Relaxed crystal structures

Cu2IrO4 (Fd-3m), relaxed in r2SCAN:
{"group": "Fd-3m", "origin": 2, "cell": {"a": 8.452}, "sites": [["Cu", "16c", 0, 0, 0], ["Ir", "8b", 0.375, 0.375, 0.375], ["O", "32e", 0.2447, 0.2447, 0.2447]]}

Cu2IrO4 (Imma), relaxed in r2SCAN:
{"group": "Imma", "cell": {"a": 6.043, "b": 5.625, "c": 9.05}, "sites": [["Cu", "4a", 0, 0, 0], ["Ir", "4d", 0.25, 0.25, 0.75], ["Cu", "4e", 0, 0.25, 0.4102], ["O", "8h", 0, -0.0221, 0.2741], ["O", "8i", 0.2162, 0.25, -0.0307]]}

Cu2IrO4 (P-1), relaxed in r2SCAN:
{"group": "P-1", "cell": {"a": 6.007, "b": 3.011, "c": 5.459, "alpha": 98.71, "beta": 68.49, "gamma": 73.57}, "sites": [["Ir", "1a", 0, 0, 0], ["Cu", "1g", 0, 0.5, 0.5], ["Cu", "1f", 0.5, 0, 0.5], ["O", "2i", 0.1586, 0.4509, 0.1135], ["O", "2i", 0.7453, 0.3326, 0.4002]]}

Cu2IrO4 (P-1), relaxed in r2SCAN:
{"group": "P-1", "cell": {"a": 4.689, "b": 3.205, "c": 52.67, "alpha": 88.79, "beta": 86.43, "gamma": 89.81}, "sites": [["Ir", "1e", 0.5, 0.5, 0], ["Ir", "2i", 0.9716, 0.9861, 0.0407], ["Ir", "2i", 0.4431, 0.4721, 0.0814], ["Ir", "2i", 0.9151, 0.9583, 0.1221], ["Ir", "2i", 0.3856, 0.4459, 0.1628], ["Ir", "2i", 0.8639, 0.9319, 0.2032], ["Cu", "2i", 0.8662, 0.1333, 0.253], ["Cu", "2i", 0.3488, 0.5744, 0.2481], ["Cu", "2i", 0.2695, 0.0578, 0.3], ["Cu", "2i", 0.7633, 0.5654, 0.3004], ["Cu", "2i", 0.6947, 0.052, 0.3501], ["Cu", "2i", 0.1942, 0.5509, 0.3501], ["Cu", "2i", 0.1279, 0.0326, 0.4], ["Cu", "2i", 0.6278, 0.5327, 0.4], ["Cu", "2i", 0.5635, 0.017, 0.45], ["Cu", "2i", 0.0635, 0.517, 0.45], ["Cu", "1b", 0, 0, 0.5], ["Cu", "1h", 0.5, 0.5, 0.5], ["O", "2i", 0.1662, 0.4911, 0.0245], ["O", "2i", 0.672, 0.9939, 0.0162], ["O", "2i", 0.2715, 0.9781, 0.0652], ["O", "2i", 0.777, 0.481, 0.0569], ["O", "2i", 0.1089, 0.4634, 0.1059], ["O", "2i", 0.6146, 0.966, 0.0976], ["O", "2i", 0.2175, 0.9513, 0.1464], ["O", "2i", 0.7215, 0.453, 0.1384], ["O", "2i", 0.0469, 0.4396, 0.1863], ["O", "2i", 0.5539, 0.9384, 0.1794], ["O", "2i", 0.1539, 0.9713, 0.2284], ["O", "2i", 0.6859, 0.4368, 0.223], ["O", "2i", 0.0591, 0.764, 0.2758], ["O", "2i", 0.5506, 0.294, 0.2747], ["O", "2i", -0.021, 0.8433, 0.3251], ["O", "2i", 0.4782, 0.3408, 0.325], ["O", "2i", 0.9107, 0.7617, 0.3751], ["O", "2i", 0.4106, 0.262, 0.3751], ["O", "2i", 0.8452, 0.8029, 0.425], ["O", "2i", 0.3452, 0.3029, 0.425], ["O", "2i", 0.7818, 0.7312, 0.475], ["O", "2i", 0.2818, 0.2312, 0.475]]}

Cu2IrO4 (P-1), relaxed in r2SCAN:
{"group": "P-1", "cell": {"a": 6.39, "b": 3.2, "c": 35.391, "alpha": 90.07, "beta": 92.12, "gamma": 89.92}, "sites": [["Ir", "1a", 0, 0, 0], ["Ir", "1e", 0.5, 0.5, 0], ["Ir", "2i", 0.5171, 0.0011, 0.0888], ["Ir", "2i", 0.017, 0.5009, 0.0897], ["Ir", "2i", 0.0221, 0.0019, 0.1797], ["Ir", "2i", 0.5348, 0.5002, 0.1775], ["Cu", "2i", 0.32, -0.0128, 0.2359], ["Cu", "2i", 0.5556, 0.486, 0.2863], ["Cu", "2i", 0.0239, 0.5317, 0.281], ["Cu", "2i", 0.7906, 0.0053, 0.3389], ["Cu", "2i", 0.2801, 0.0026, 0.3389], ["Cu", "2i", 0.0237, 0.4993, 0.3926], ["Cu", "2i", 0.5231, 0.4994, 0.3925], ["Cu", "2i", 0.2611, -0.0034, 0.4464], ["Cu", "2i", 0.7625, -0.0028, 0.4461], ["Cu", "1g", 0, 0.5, 0.5], ["Cu", "1h", 0.5, 0.5, 0.5], ["O", "2i", 0.3093, 0.0003, -0.0002], ["O", "2i", 0.0085, 0.5004, 0.0342], ["O", "2i", 0.5085, 0.5006, 0.055], ["O", "2i", 0.2079, 0.0007, 0.09], ["O", "2i", 0.8266, 0.0013, 0.0888], ["O", "2i", 0.5281, 0.5015, 0.1224], ["O", "2i", 0.0189, 0.5016, 0.1452], ["O", "2i", 0.3369, 0.002, 0.1784], ["O", "2i", 0.7207, 0.0006, 0.1793], ["O", "2i", 0.0344, 0.5011, 0.216], ["O", "2i", 0.4972, 0.4958, 0.2324], ["O", "2i", 0.2874, 0.8304, 0.2862], ["O", "2i", 0.8038, 0.1542, 0.2862], ["O", "2i", 0.5341, 0.331, 0.3392], ["O", "2i", 0.0369, 0.6538, 0.339], ["O", "2i", 0.7744, 0.834, 0.3924], ["O", "2i", 0.2726, 0.1624, 0.3926], ["O", "2i", 0.0118, 0.337, 0.4462], ["O", "2i", 0.5118, 0.6629, 0.4462], ["O", "2i", 0.2493, 0.8368, 0.5001]]}

Cu2IrO4 (P2/m), relaxed in r2SCAN:
{"group": "P2/m", "cell": {"a": 5.752, "b": 2.962, "c": 5.85, "beta": 117.55}, "sites": [["Ir", "1a", 0, 0, 0], ["Cu", "1e", 0.5, 0.5, 0], ["Cu", "1g", 0.5, 0, 0.5], ["O", "2m", 0.3941, 0, 0.1515], ["O", "2n", 1.0143, 0.5, 0.2249]]}

Cu2IrO4 (P2/m), relaxed in r2SCAN:
{"group": "P2/m", "cell": {"a": 6.265, "b": 3.068, "c": 39.558, "beta": 91.53}, "sites": [["Cu", "2m", 0.1079, 0, 0.5876], ["Cu", "2m", 0.157, 0, 0.3536], ["Cu", "2m", 0.3337, 0, 0.7653], ["Cu", "2m", 0.3672, 0, 0.5294], ["Cu", "2m", 0.4129, 0, 0.2954], ["Cu", "2n", 0.0833, 0.5, 0.7063], ["Cu", "2n", 0.1322, 0.5, 0.471], ["Cu", "2n", 0.1707, 0.5, 0.2339], ["Cu", "2n", 0.3427, 0.5, 0.6462], ["Cu", "2n", 0.3929, 0.5, 0.412], ["Ir", "1a", 0, 0, 0], ["Ir", "1e", 0.5, 0.5, 0], ["Ir", "2m", 0.0097, 0, 0.1647], ["Ir", "2m", 0.4933, 0, 0.9191], ["Ir", "2n", 0.0079, 0.5, 0.0819], ["Ir", "2n", 0.4863, 0.5, 0.8388], ["O", "2m", 0.0009, 0, 0.9501], ["O", "2m", 0.0168, 0, 0.7836], ["O", "2m", 0.0205, 0, 0.1139], ["O", "2m", 0.0627, 0, 0.5396], ["O", "2m", 0.1081, 0, 0.3059], ["O", "2m", 0.1483, 0, 0.6357], ["O", "2m", 0.1979, 0, 0.4016], ["O", "2m", 0.2758, 0, 0.718], ["O", "2m", 0.3272, 0, 0.4813], ["O", "2m", 0.3554, 0, 0.2489], ["O", "2m", 0.4123, 0, 0.5774], ["O", "2m", 0.4629, 0, 0.343], ["O", "2m", 0.4665, 0, 0.8078], ["O", "2m", 0.4914, 0, 0.9685], ["O", "2m", 0.498, 0, 0.13], ["O", "2n", 0.1821, 0.5, 0.839], ["O", "2n", 0.1937, 0.5, 0.0007], ["O", "2n", 0.207, 0.5, 0.1665], ["O", "2n", 0.2988, 0.5, 0.9177], ["O", "2n", 0.3133, 0.5, 0.08]]}

Cu2IrO4 (P2/m), relaxed in r2SCAN+rVV10:
{"group": "P2/m", "cell": {"a": 6.253, "b": 3.061, "c": 39.349, "beta": 91.82}, "sites": [["Cu", "2m", 0.1048, 0, 0.5876], ["Cu", "2m", 0.158, 0, 0.3539], ["Cu", "2m", 0.3305, 0, 0.7649], ["Cu", "2m", 0.3683, 0, 0.5292], ["Cu", "2m", 0.418, 0, 0.2955], ["Cu", "2n", 0.0794, 0.5, 0.7058], ["Cu", "2n", 0.1318, 0.5, 0.4708], ["Cu", "2n", 0.1723, 0.5, 0.2343], ["Cu", "2n", 0.3411, 0.5, 0.6462], ["Cu", "2n", 0.3953, 0.5, 0.4123], ["Ir", "1a", 0, 0, 0], ["Ir", "1e", 0.5, 0.5, 0], ["Ir", "2m", 0.0094, 0, 0.1651], ["Ir", "2m", 0.4938, 0, 0.919], ["Ir", "2n", 0.0075, 0.5, 0.0821], ["Ir", "2n", 0.4869, 0.5, 0.8385], ["O", "2m", 0.0028, 0, 0.95], ["O", "2m", 0.0172, 0, 0.783], ["O", "2m", 0.0223, 0, 0.1142], ["O", "2m", 0.0637, 0, 0.5394], ["O", "2m", 0.1131, 0, 0.3059], ["O", "2m", 0.1463, 0, 0.6359], ["O", "2m", 0.1999, 0, 0.4022], ["O", "2m", 0.2725, 0, 0.7174], ["O", "2m", 0.3272, 0, 0.4809], ["O", "2m", 0.3585, 0, 0.2489], ["O", "2m", 0.4093, 0, 0.5775], ["O", "2m", 0.4641, 0, 0.3435], ["O", "2m", 0.465, 0, 0.8075], ["O", "2m", 0.4897, 0, 0.9685], ["O", "2m", 0.4955, 0, 0.1302], ["O", "2n", 0.1826, 0.5, 0.839], ["O", "2n", 0.1937, 0.5, 0.001], ["O", "2n", 0.2069, 0.5, 0.1672], ["O", "2n", 0.2991, 0.5, 0.9172], ["O", "2n", 0.3127, 0.5, 0.0799]]}

Cu2IrO4 (P4122), relaxed in r2SCAN:
{"group": "P4_122", "cell": {"a": 5.962, "c": 8.496}, "sites": [["Cu", "4a", 0, 0.238, 0], ["Ir", "4b", 0.5, 0.2422, 0], ["Cu", "4c", 0.2468, 0.2468, 0.375], ["O", "8d", 0.9818, 0.7442, 0.2593], ["O", "8d", 0.5233, 0.253, 0.2376]]}

Cu2IrO4 (P21), relaxed in r2SCAN:
{"group": "P2_1", "cell": {"a": 3.203, "b": 4.708, "c": 28.702, "beta": 90.86}, "sites": [["Cu", "2a", -0.0015, 0.0224, 0.0457], ["Cu", "2a", 0.0306, 0.5, 0.1376], ["Cu", "2a", 0.0205, 0.4468, 0.7762], ["Cu", "2a", 0.4553, 0.9678, 0.7673], ["Cu", "2a", 0.4789, 0.5065, 0.8632], ["Cu", "2a", 0.5004, 0.0234, 0.9542], ["Ir", "2a", 0.2227, -0.0128, 0.3149], ["Ir", "2a", 0.2449, -0.0084, 0.4629], ["Ir", "2a", 0.2668, -0.0076, 0.6114], ["O", "2a", 0.167, 0.6825, 0.2689], ["O", "2a", 0.2305, 0.3133, 0.358], ["O", "2a", 0.2025, 0.7421, 0.8161], ["O", "2a", 0.238, 0.6713, 0.4189], ["O", "2a", 0.2547, 0.7676, 0.9084], ["O", "2a", 0.2506, 0.7771, -0.0001], ["O", "2a", 0.2512, 0.3107, 0.5071], ["O", "2a", 0.2415, 0.7667, 0.0915], ["O", "2a", 0.2589, 0.6725, 0.5672], ["O", "2a", 0.2742, 0.3168, 0.654], ["O", "2a", 0.3271, 0.7339, 0.1819], ["O", "2a", 0.296, 0.6507, 0.7216]]}
